Relaxed crystal structures

Sr3Hf2O7 (Ccce), relaxed in r2SCAN:
{"group": "Ccce", "origin": 2, "cell": {"a": 5.728, "b": 21.273, "c": 5.728}, "sites": [["Sr", "4a", 0, 0.25, 0.25], ["Sr", "8f", 0, 0.0615, 0.25], ["Hf", "8f", 0, 0.6517, 0.25], ["O", "4b", 0, 0.25, 0.75], ["O", "8f", 0, 0.5537, 0.25], ["O", "16i", 0.1994, 0.1532, 0.0506]]}
